Relaxed structures from a DFT study of CH3N(CH3)CHO adsorbed on Cu(111)

They can include metastable forms and reference structures, such as a clean host or a free molecule. Learned potentials proposed many of the starting structures, and made any amorphous part.

A slab (C3Cu64H7NO), relaxed in rev-vdW-DF2 with the first 32 atoms held:
76
Lattice="10.2041 0 0 -5.102 8.837 0 0 0 25" pbc="T T F"
Cu 1.276 0.736 6
Cu 3.826 0.736 6
Cu 6.378 0.736 6
Cu 8.929 0.736 6
Cu 0 2.946 6
Cu 2.551 2.946 6
Cu 5.102 2.946 6
Cu 7.653 2.946 6
Cu -1.276 5.155 6
Cu 1.275 5.155 6
Cu 3.826 5.155 6
Cu 6.378 5.155 6
Cu -2.551 7.364 6
Cu 0 7.364 6
Cu 2.551 7.364 6
Cu 5.102 7.364 6
Cu 0 0 8.083
Cu 2.551 0 8.083
Cu 5.102 0 8.083
Cu 7.653 0 8.083
Cu -1.276 2.209 8.083
Cu 1.275 2.209 8.083
Cu 3.826 2.209 8.083
Cu 6.378 2.209 8.083
Cu -2.551 4.418 8.083
Cu 0 4.418 8.083
Cu 2.551 4.418 8.083
Cu 5.102 4.418 8.083
Cu -3.827 6.628 8.083
Cu -1.276 6.628 8.083
Cu 1.276 6.628 8.083
Cu 3.826 6.628 8.083
Cu -0.03 1.494 10.138
Cu 2.519 1.493 10.148
Cu 5.066 1.495 10.143
Cu 1.244 3.704 10.142
Cu 3.793 3.704 10.144
Cu -2.585 5.911 10.15
Cu -0.032 5.91 10.146
Cu 2.518 5.908 10.145
Cu 5.068 5.908 10.145
Cu -3.86 8.119 10.147
Cu 1.244 8.115 10.138
Cu 3.793 8.114 10.134
Cu 7.618 1.511 10.167
Cu -1.324 3.696 10.178
Cu 6.358 3.695 10.181
Cu -1.309 8.12 10.152
Cu 6.322 0.739 12.172
Cu 8.902 0.735 12.163
Cu 1.238 0.757 12.207
Cu 3.782 0.76 12.217
Cu -0.018 2.967 12.188
Cu 2.511 2.97 12.214
Cu 5.041 2.967 12.198
Cu -1.307 5.201 12.198
Cu 1.239 5.179 12.211
Cu 3.784 5.18 12.211
Cu 6.328 5.2 12.205
Cu -2.593 7.395 12.217
Cu -0.039 7.388 12.215
Cu 2.512 7.383 12.204
Cu 5.06 7.387 12.214
Cu 7.612 2.98 12.333
O 7.789 2.866 14.459
H 6.578 1.238 14.825
C 7.572 1.722 14.919
H 0.33 0.794 15.155
H -0.276 2.465 15.385
H 3.703 7.741 15.412
N 8.478 0.975 15.565
C -0.355 1.431 15.74
H 2.02 8.225 15.754
C 3.071 8.45 15.973
H -0.078 1.375 16.803
H 3.257 8.323 17.05

A slab (C3Cu64H7NO), relaxed in rev-vdW-DF2 with the first 32 atoms held:
76
Lattice="10.2041 0 0 -5.102 8.837 0 0 0 25" pbc="T T F"
Cu 1.276 0.736 6
Cu 3.826 0.736 6
Cu 6.378 0.736 6
Cu 8.929 0.736 6
Cu 0 2.946 6
Cu 2.551 2.946 6
Cu 5.102 2.946 6
Cu 7.653 2.946 6
Cu -1.276 5.155 6
Cu 1.275 5.155 6
Cu 3.826 5.155 6
Cu 6.378 5.155 6
Cu -2.551 7.364 6
Cu 0 7.364 6
Cu 2.551 7.364 6
Cu 5.102 7.364 6
Cu 0 0 8.083
Cu 2.551 0 8.083
Cu 5.102 0 8.083
Cu 7.653 0 8.083
Cu -1.276 2.209 8.083
Cu 1.275 2.209 8.083
Cu 3.826 2.209 8.083
Cu 6.378 2.209 8.083
Cu -2.551 4.418 8.083
Cu 0 4.418 8.083
Cu 2.551 4.418 8.083
Cu 5.102 4.418 8.083
Cu -3.827 6.628 8.083
Cu -1.276 6.628 8.083
Cu 1.276 6.628 8.083
Cu 3.826 6.628 8.083
Cu 2.518 1.491 10.148
Cu 5.068 1.492 10.148
Cu 7.62 1.489 10.145
Cu 3.792 3.702 10.145
Cu 6.343 3.703 10.14
Cu -2.59 5.912 10.134
Cu -0.031 5.913 10.136
Cu 2.524 5.912 10.139
Cu 5.067 5.911 10.146
Cu -3.861 8.12 10.145
Cu -1.31 8.121 10.147
Cu 1.243 8.12 10.149
Cu 3.796 8.118 10.146
Cu -0.034 1.507 10.182
Cu -1.295 3.691 10.17
Cu 1.228 3.691 10.176
Cu 1.25 0.74 12.203
Cu 8.876 0.739 12.197
Cu 3.79 0.756 12.214
Cu 6.332 0.757 12.214
Cu 2.531 2.966 12.202
Cu 5.061 2.97 12.213
Cu 7.59 2.963 12.182
Cu -1.324 5.206 12.164
Cu 1.246 5.202 12.174
Cu 3.789 5.178 12.213
Cu 6.337 5.18 12.202
Cu -2.592 7.386 12.214
Cu -0.041 7.393 12.209
Cu 2.512 7.386 12.215
Cu 5.064 7.382 12.214
Cu -0.035 2.958 12.334
O -0.246 3.051 14.456
C -0.223 4.212 14.925
H 0.682 4.849 14.855
H 6.902 4.654 15.105
H 7.764 3.099 15.333
H -1.904 6.793 15.409
N -1.252 4.801 15.552
C 7.67 4.128 15.697
H -0.172 6.583 15.781
C -1.177 6.189 15.977
H 7.369 4.127 16.756
H -1.401 6.273 17.051

A slab (C3Cu64H7NO), relaxed in rev-vdW-DF2 with the first 32 atoms held:
76
Lattice="10.2041 0 0 -5.102 8.837 0 0 0 25" pbc="T T F"
Cu 1.276 0.736 6
Cu 3.826 0.736 6
Cu 6.378 0.736 6
Cu 8.929 0.736 6
Cu 0 2.946 6
Cu 2.551 2.946 6
Cu 5.102 2.946 6
Cu 7.653 2.946 6
Cu -1.276 5.155 6
Cu 1.275 5.155 6
Cu 3.826 5.155 6
Cu 6.378 5.155 6
Cu -2.551 7.364 6
Cu 0 7.364 6
Cu 2.551 7.364 6
Cu 5.102 7.364 6
Cu 0 0 8.083
Cu 2.551 0 8.083
Cu 5.102 0 8.083
Cu 7.653 0 8.083
Cu -1.276 2.209 8.083
Cu 1.275 2.209 8.083
Cu 3.826 2.209 8.083
Cu 6.378 2.209 8.083
Cu -2.551 4.418 8.083
Cu 0 4.418 8.083
Cu 2.551 4.418 8.083
Cu 5.102 4.418 8.083
Cu -3.827 6.628 8.083
Cu -1.276 6.628 8.083
Cu 1.276 6.628 8.083
Cu 3.826 6.628 8.083
Cu -0.031 1.492 10.137
Cu 2.519 1.493 10.146
Cu 5.066 1.495 10.145
Cu 1.246 3.705 10.138
Cu 3.796 3.704 10.145
Cu -2.585 5.912 10.149
Cu -0.031 5.91 10.146
Cu 2.519 5.91 10.146
Cu 5.068 5.909 10.144
Cu -3.859 8.118 10.146
Cu 1.244 8.116 10.14
Cu 3.792 8.114 10.136
Cu 7.618 1.511 10.169
Cu -1.325 3.696 10.175
Cu 6.358 3.695 10.182
Cu -1.309 8.12 10.152
Cu 6.322 0.74 12.177
Cu 8.904 0.737 12.167
Cu 1.24 0.758 12.206
Cu 3.782 0.76 12.217
Cu -0.015 2.969 12.174
Cu 2.513 2.971 12.212
Cu 5.042 2.966 12.205
Cu -1.307 5.2 12.196
Cu 1.24 5.18 12.208
Cu 3.785 5.181 12.211
Cu 6.329 5.201 12.203
Cu -2.594 7.395 12.217
Cu -0.039 7.388 12.216
Cu 2.513 7.386 12.208
Cu 5.061 7.389 12.214
Cu 7.609 2.976 12.335
O 7.819 2.932 14.458
H 7.267 0.99 14.881
C 8.027 1.795 14.938
H 0.918 1.986 15.075
H -0.231 3.336 15.34
H 5.084 8.442 15.423
N 9.154 1.43 15.568
C 0.075 2.344 15.69
H 3.351 8.308 15.823
C 9.363 0.058 16
H 0.396 2.398 16.742
H 9.614 0.029 17.071

A slab (C3Cu64H7NO), relaxed in rev-vdW-DF2 with the first 32 atoms held:
76
Lattice="10.2041 0 0 -5.102 8.837 0 0 0 25" pbc="T T F"
Cu 1.276 0.736 6
Cu 3.826 0.736 6
Cu 6.378 0.736 6
Cu 8.929 0.736 6
Cu 0 2.946 6
Cu 2.551 2.946 6
Cu 5.102 2.946 6
Cu 7.653 2.946 6
Cu -1.276 5.155 6
Cu 1.275 5.155 6
Cu 3.826 5.155 6
Cu 6.378 5.155 6
Cu -2.551 7.364 6
Cu 0 7.364 6
Cu 2.551 7.364 6
Cu 5.102 7.364 6
Cu 0 0 8.083
Cu 2.551 0 8.083
Cu 5.102 0 8.083
Cu 7.653 0 8.083
Cu -1.276 2.209 8.083
Cu 1.275 2.209 8.083
Cu 3.826 2.209 8.083
Cu 6.378 2.209 8.083
Cu -2.551 4.418 8.083
Cu 0 4.418 8.083
Cu 2.551 4.418 8.083
Cu 5.102 4.418 8.083
Cu -3.827 6.628 8.083
Cu -1.276 6.628 8.083
Cu 1.276 6.628 8.083
Cu 3.826 6.628 8.083
Cu -0.033 1.492 10.15
Cu 2.518 1.489 10.145
Cu 7.621 1.49 10.148
Cu -1.308 3.702 10.145
Cu 1.24 3.704 10.138
Cu -2.578 5.912 10.14
Cu -0.033 5.912 10.146
Cu 2.512 5.912 10.135
Cu 5.07 5.912 10.138
Cu -3.859 8.122 10.149
Cu -1.306 8.12 10.147
Cu 1.241 8.12 10.145
Cu 3.792 8.12 10.145
Cu 5.069 1.508 10.183
Cu 3.808 3.691 10.17
Cu 6.331 3.691 10.175
Cu 3.775 0.746 12.204
Cu 6.353 0.74 12.203
Cu 1.232 0.757 12.217
Cu 8.895 0.754 12.215
Cu -0.039 2.97 12.215
Cu 2.484 2.964 12.179
Cu 7.638 2.964 12.196
Cu -1.31 5.179 12.209
Cu 1.234 5.179 12.207
Cu 3.775 5.204 12.166
Cu 6.35 5.199 12.173
Cu -2.589 7.388 12.212
Cu -0.038 7.384 12.213
Cu 2.511 7.386 12.214
Cu 5.061 7.392 12.208
Cu 5.066 2.96 12.337
O 5.142 3.201 14.453
H 3.188 3.716 14.869
C 4.268 3.961 14.93
H 6.008 6.526 15.067
H 6.584 4.85 15.335
H 3.481 6.934 15.407
N 4.526 5.116 15.559
C 5.886 5.619 15.683
H 2.483 5.51 15.808
C 3.451 5.996 15.986
H 6.094 5.869 16.735
H 3.552 6.231 17.057

A slab (C3Cu64H7NO), relaxed in rev-vdW-DF2 with the first 32 atoms held:
76
Lattice="10.2041 0 0 -5.102 8.837 0 0 0 25" pbc="T T F"
Cu 1.276 0.736 6
Cu 3.826 0.736 6
Cu 6.378 0.736 6
Cu 8.929 0.736 6
Cu 0 2.946 6
Cu 2.551 2.946 6
Cu 5.102 2.946 6
Cu 7.653 2.946 6
Cu -1.276 5.155 6
Cu 1.275 5.155 6
Cu 3.826 5.155 6
Cu 6.378 5.155 6
Cu -2.551 7.364 6
Cu 0 7.364 6
Cu 2.551 7.364 6
Cu 5.102 7.364 6
Cu 0 0 8.083
Cu 2.551 0 8.083
Cu 5.102 0 8.083
Cu 7.653 0 8.083
Cu -1.276 2.209 8.083
Cu 1.275 2.209 8.083
Cu 3.826 2.209 8.083
Cu 6.378 2.209 8.083
Cu -2.551 4.418 8.083
Cu 0 4.418 8.083
Cu 2.551 4.418 8.083
Cu 5.102 4.418 8.083
Cu -3.827 6.628 8.083
Cu -1.276 6.628 8.083
Cu 1.276 6.628 8.083
Cu 3.826 6.628 8.083
Cu -0.03 1.493 10.137
Cu 2.519 1.493 10.147
Cu 5.066 1.495 10.144
Cu 1.245 3.704 10.14
Cu 3.795 3.704 10.145
Cu -2.585 5.912 10.149
Cu -0.031 5.91 10.146
Cu 2.519 5.908 10.145
Cu 5.068 5.908 10.144
Cu -3.86 8.118 10.146
Cu 1.244 8.115 10.139
Cu 3.793 8.114 10.135
Cu 7.618 1.511 10.168
Cu -1.325 3.696 10.177
Cu 6.358 3.695 10.182
Cu -1.309 8.12 10.152
Cu 6.322 0.739 12.174
Cu 8.903 0.735 12.164
Cu 1.24 0.757 12.206
Cu 3.782 0.76 12.217
Cu -0.016 2.968 12.18
Cu 2.512 2.97 12.213
Cu 5.043 2.966 12.203
Cu -1.307 5.201 12.197
Cu 1.24 5.179 12.21
Cu 3.785 5.18 12.211
Cu 6.329 5.2 12.204
Cu -2.593 7.395 12.217
Cu -0.039 7.388 12.215
Cu 2.513 7.384 12.206
Cu 5.061 7.388 12.214
Cu 7.611 2.978 12.334
O 7.825 2.902 14.458
H 6.992 1.058 14.857
C 7.862 1.741 14.926
H 0.753 1.464 15.098
H -0.188 2.97 15.341
H 4.575 8.089 15.41
N 8.92 1.208 15.555
C -0.038 1.945 15.698
H 2.834 8.208 15.781
C 3.817 8.654 15.978
H 0.268 1.955 16.755
H 4.044 8.581 17.053
